Relaxed structures: Hg0.6875Mg0.3125S/Hg0.375Mg0.625S on MgS0.3125Se0.6875(001)

Each layer is strained to the substrate's lattice, and an alloy is one quasirandom cell.

Bulk Hg0.375Mg0.625S, strained in its (001) plane (6 Hg, 10 Mg and 16 S atoms), relaxed in r2SCAN+rVV10:
32
Lattice="8.2647 0 0 0 8.2647 0 0 0 11.1599" pbc="T T T"
Mg 4.132 4.14 0.641
Hg 0 8.23 0.642
Mg 4.132 8.262 0.64
Mg 0 4.132 0.694
S 2.077 4.245 1.985
S 6.188 4.245 1.985
S 2.143 8.196 2.065
S 6.122 8.196 2.065
Hg 2.098 2.115 3.395
Hg 6.167 2.115 3.396
Mg 2.072 6.198 3.485
Mg 6.194 6.198 3.485
S 4.133 6.093 4.835
S 0.001 6.197 4.782
S 0 2.085 4.86
S 4.132 2.119 4.953
Mg 4.132 4.135 6.328
Hg 4.132 8.202 6.29
Hg 0 8.258 6.31
Hg 0 4.16 6.365
S 2.149 4.128 7.762
S 6.115 4.129 7.762
S 2.066 8.256 7.822
S 6.199 8.257 7.821
Mg 2.07 2.071 9.115
Mg 6.192 2.071 9.115
Mg 2.079 6.179 9.108
Mg 6.186 6.181 9.107
S -0.001 2.14 10.428
S 0 6.09 10.382
S 4.131 2.069 10.479
S 4.133 6.203 10.454

A superlattice of the two layers (27 Hg, 21 Mg and 48 S atoms), relaxed in r2SCAN:
96
Lattice="8.2647 0 0 0 8.2647 0 0 0 34.1151" pbc="T T T"
Hg 4.133 4.2 0.643
Hg 0.005 4.154 0.671
Mg 4.124 8.249 0.711
Hg 8.263 8.233 0.701
S 6.198 4.14 2.148
S 2.13 8.255 2.131
S 6.126 8.263 2.117
S 2.07 4.143 2.16
Hg 2.081 2.057 3.64
Hg 6.175 2.06 3.635
Hg 6.188 6.212 3.635
Hg 2.084 6.207 3.662
S 8.258 2.076 5.121
S 8.255 6.205 5.116
S 4.132 2.118 5.185
S 4.147 6.123 5.172
Hg 8.245 0.007 6.613
Mg 4.142 4.127 6.577
Hg 8.231 4.143 6.647
Hg 4.155 8.245 6.586
S 2.153 4.217 7.999
S 6.196 0.003 8.133
S 6.09 4.142 8.069
S 2.071 8.188 8.063
Hg 2.135 2.089 9.42
Mg 6.188 2.087 9.399
Mg 2.083 6.185 9.449
Mg 6.171 6.191 9.423
S 8.255 6.187 10.707
S 8.212 2.083 10.754
S 4.133 6.304 10.791
S 4.24 1.993 10.866
Hg 4.155 4.174 12.201
Hg 8.241 8.256 12.227
Hg 8.257 4.146 12.254
Mg 4.134 8.262 12.271
S 2.115 0.012 13.653
S 6.13 0.005 13.686
S 2.085 4.123 13.703
S 6.193 4.134 13.744
Hg 2.082 2.049 15.204
Hg 6.175 2.05 15.223
Hg 2.097 6.216 15.166
Hg 6.175 6.223 15.208
S 0.014 6.119 16.639
S 0.003 2.104 16.7
S 4.122 6.223 16.725
S 4.124 2.072 16.766
Mg 4.128 4.161 18.041
Mg 4.129 0 18.051
Mg 0.002 4.135 18.06
Hg 0.005 8.219 18.097
S 2.069 4.243 19.371
S 6.194 4.243 19.362
S 2.159 8.188 19.485
S 6.107 8.188 19.475
Hg 2.098 2.118 20.793
Hg 6.166 2.117 20.786
Mg 2.083 6.182 20.874
Mg 6.181 6.183 20.868
S 4.134 6.095 22.221
S 8.263 6.192 22.155
S 4.134 2.117 22.344
S 8.262 2.075 22.251
Mg 4.133 4.141 23.688
Hg 8.263 4.16 23.738
Hg 4.133 8.201 23.685
Hg 8.264 8.241 23.696
S 2.157 4.127 25.118
S 6.106 4.127 25.12
S 2.065 8.253 25.211
S 6.199 8.253 25.213
Mg 2.084 2.085 26.473
Mg 6.179 2.085 26.474
Mg 2.086 6.163 26.465
Mg 6.178 6.163 26.466
S -0.001 6.057 27.725
S 4.132 2.078 27.84
S -0.001 2.156 27.77
S 4.132 6.182 27.807
Hg 8.263 8.222 29.099
Mg 4.132 8.251 29.118
Mg 4.132 4.143 29.17
Mg 8.263 4.125 29.222
S 2.082 4.224 30.513
S 6.18 4.224 30.516
S 2.139 8.172 30.519
S 6.124 8.173 30.522
Hg 2.105 2.067 31.885
Hg 6.158 2.066 31.89
Mg 2.086 6.202 31.965
Mg 6.176 6.202 31.967
S 0 6.203 33.24
S 0.001 2.056 33.341
S 4.129 6.314 33.322
S 4.129 2.003 33.453
